Relaxed surfaces of RbNb5O13 (Immm)

Miller indices refer to the conventional cell with roughly a = 3.8 Å, b = 9.0 Å, c = 70.5 Å. A slab's termination, or an adsorbate's site, needn't be the most stable one. Unless it was free, the lattice is the bulk crystal's, which may come from another functional.

A (101) slab (60 Nb, 156 O and 12 Rb atoms), relaxed in r2SCAN with the first 84 atoms held:
228
Lattice="8.9811 0 0 -4.4906 35.5002 0 0 0 28.4041" pbc="T T F"
Nb 0 28.644 11.956
O -1.417 30.441 12.053
O 1.417 30.441 12.053
O 4.491 33.387 12.21
O 0 1.504 12.404
O 3.073 4.45 12.562
O 5.908 4.45 12.562
Nb 4.491 6.247 12.658
O 0 7.137 12.705
O 3.095 7.396 12.719
O 5.886 7.396 12.719
Nb 1.711 8.918 12.801
Nb 7.27 8.918 12.801
O 0 9.867 12.852
O 2.78 10.294 12.875
O 6.201 10.294 12.875
O 1.71 13.504 13.046
O 7.272 13.504 13.046
O 4.491 13.934 13.069
Nb 2.777 14.881 13.12
Nb 6.204 14.881 13.12
O -1.398 16.405 13.202
O 1.398 16.405 13.202
O 4.491 16.66 13.215
Nb 0 17.554 13.263
O -1.412 19.362 13.36
O 1.412 19.362 13.36
Rb 4.491 22.611 13.534
Rb 0 23.17 13.564
O -3.079 26.42 13.738
O 3.079 26.42 13.738
Nb 4.491 28.235 13.835
O 0 29.129 13.883
O -3.077 29.367 13.895
O 3.077 29.367 13.895
Nb -1.699 30.901 13.978
Nb 1.699 30.901 13.978
O 0 31.792 14.025
O -2.866 32.23 14.049
O 2.866 32.23 14.049
Nb 4.491 33.632 14.124
O -3.253 35.094 14.202
O 3.253 35.094 14.202
Nb 0 1.057 14.28
O 1.624 2.459 14.355
O 7.357 2.459 14.355
O 4.491 2.897 14.379
Nb 2.791 3.788 14.427
Nb 6.19 3.788 14.427
O 1.414 5.322 14.509
O 7.568 5.322 14.509
O 4.491 5.56 14.521
Nb 0 6.454 14.569
O 1.411 8.269 14.666
O 7.57 8.269 14.666
Rb 4.491 11.518 14.84
Rb 0 12.078 14.87
O 3.079 15.327 15.044
O 5.903 15.327 15.044
Nb 4.491 17.134 15.141
O 0 18.028 15.189
O 3.092 18.284 15.203
O 5.889 18.284 15.203
Nb -1.713 19.808 15.284
Nb 1.713 19.808 15.284
O 0 20.754 15.335
O 2.781 21.185 15.358
O 6.2 21.185 15.358
O -1.711 24.394 15.53
O 1.711 24.394 15.53
O 4.491 24.821 15.552
Nb -2.78 25.77 15.603
Nb 2.78 25.77 15.603
O -1.396 27.292 15.685
O 1.396 27.292 15.685
O 4.491 27.552 15.699
Nb 0 28.441 15.746
O -1.417 30.238 15.842
O 1.417 30.238 15.842
O 4.491 33.185 16
O 0 1.301 16.194
O 3.073 4.248 16.351
O 5.908 4.248 16.351
Nb 4.491 6.045 16.448
O 4.491 25.993 7.224
O -1.437 27.907 7.592
O 1.437 27.907 7.592
Nb -2.818 26.627 8.046
Nb 2.818 26.627 8.046
O -2.008 25.079 8.098
O 2.008 25.079 8.098
Nb 0 29.16 8.194
O 4.491 28.215 8.28
O -1.319 30.581 8.368
O 1.319 30.581 8.368
O 4.491 33.764 8.445
O 4.491 14.811 8.519
O -1.435 16.761 8.907
O 1.435 16.761 8.907
Nb 2.821 15.458 9.338
Nb 6.16 15.458 9.338
O 1.992 13.92 9.371
O 6.989 13.92 9.371
Nb 0 18.013 9.478
Rb 0 23.657 9.547
O 4.491 17.041 9.554
O -1.314 19.46 9.58
O 1.314 19.46 9.58
Rb 4.491 23.041 9.593
O 4.491 3.594 9.962
O -3.062 26.789 9.963
O 3.062 26.789 9.963
O 0 28.951 10.019
Nb 4.491 28.603 10.081
Nb 4.491 33.966 10.14
O -3.068 29.721 10.239
O 3.068 29.721 10.239
Nb -1.754 31.212 10.152
Nb 1.754 31.212 10.152
O -2.829 32.626 10.193
O 2.829 32.626 10.193
O 1.236 0.107 10.286
O 7.745 0.107 10.286
O 1.503 5.714 10.332
O 7.478 5.714 10.332
O 0 31.953 10.319
O 1.608 2.958 10.397
O 7.373 2.958 10.397
Nb 0 1.433 10.605
Nb 2.783 4.32 10.665
Nb 6.198 4.32 10.665
O 4.491 5.833 10.82
Nb 0 7.026 10.833
O 1.318 8.399 10.891
O 7.663 8.399 10.891
Rb 0 12.541 10.872
Rb 4.491 11.849 11.02
O 3.073 15.601 11.244
O 5.908 15.601 11.244
O 0 17.944 11.314
Nb 4.491 17.448 11.363
Nb -1.738 20.044 11.399
Nb 1.738 20.044 11.399
O 2.782 21.448 11.362
O 6.199 21.448 11.362
O 3.062 18.563 11.499
O 5.919 18.563 11.499
O 0 20.913 11.56
O -1.72 24.637 11.691
O 1.72 24.637 11.691
O 4.491 25.066 11.671
Nb -2.78 26.018 11.815
Nb 2.78 26.018 11.815
O -1.396 27.492 11.959
O 1.396 27.492 11.959
O 4.491 27.758 11.958
O 0 6.931 16.446
O 3.094 7.197 16.445
O 5.887 7.197 16.445
Nb 1.711 8.671 16.589
Nb 7.27 8.671 16.589
O 0 9.622 16.733
O 2.77 10.051 16.713
O 6.211 10.051 16.713
O 4.491 13.776 16.844
O -1.429 16.126 16.905
O 1.429 16.126 16.905
O 1.708 13.241 17.042
O 7.273 13.241 17.042
Nb 2.753 14.645 17.005
Nb 6.228 14.645 17.005
Nb 0 17.241 17.041
O 4.491 16.744 17.09
O -1.417 19.088 17.16
O 1.417 19.088 17.16
Rb 0 22.84 17.384
Rb 4.491 22.148 17.532
O -3.172 26.29 17.513
O 3.172 26.29 17.513
Nb 4.491 27.662 17.571
O 0 28.856 17.584
Nb -1.707 30.369 17.739
Nb 1.707 30.369 17.739
Nb 4.491 33.256 17.799
O -2.883 31.731 18.007
O 2.883 31.731 18.007
O 4.491 2.736 18.085
O -2.988 28.974 18.073
O 2.988 28.974 18.073
O -3.254 34.582 18.118
O 3.254 34.582 18.118
O 1.661 2.062 18.211
O 7.32 2.062 18.211
O 1.423 4.967 18.165
O 7.558 4.967 18.165
Nb 0 0.723 18.264
Nb 2.737 3.477 18.252
Nb 6.244 3.477 18.252
Nb 0 6.086 18.323
O 4.491 5.738 18.385
O 1.429 7.9 18.441
O 7.552 7.9 18.441
O 0 31.095 18.442
Rb 0 11.647 18.811
O 3.177 15.228 18.824
O 5.804 15.228 18.824
O 0 17.647 18.85
Rb 4.491 11.031 18.857
Nb 4.491 16.676 18.926
O -2.499 20.769 19.033
O 2.499 20.769 19.033
Nb -1.67 19.231 19.066
Nb 1.67 19.231 19.066
O 3.055 17.928 19.497
O 5.926 17.928 19.497
O 0 19.877 19.885
O 0 0.925 19.96
O 3.172 4.108 20.036
O 5.809 4.108 20.036
O 0 6.474 20.124
Nb 4.491 5.529 20.21
O 2.482 9.609 20.306
O 6.499 9.609 20.306
Nb 1.673 8.062 20.358
Nb 7.309 8.062 20.358
O 3.054 6.782 20.812
O 5.928 6.782 20.812
O 0 8.695 21.18
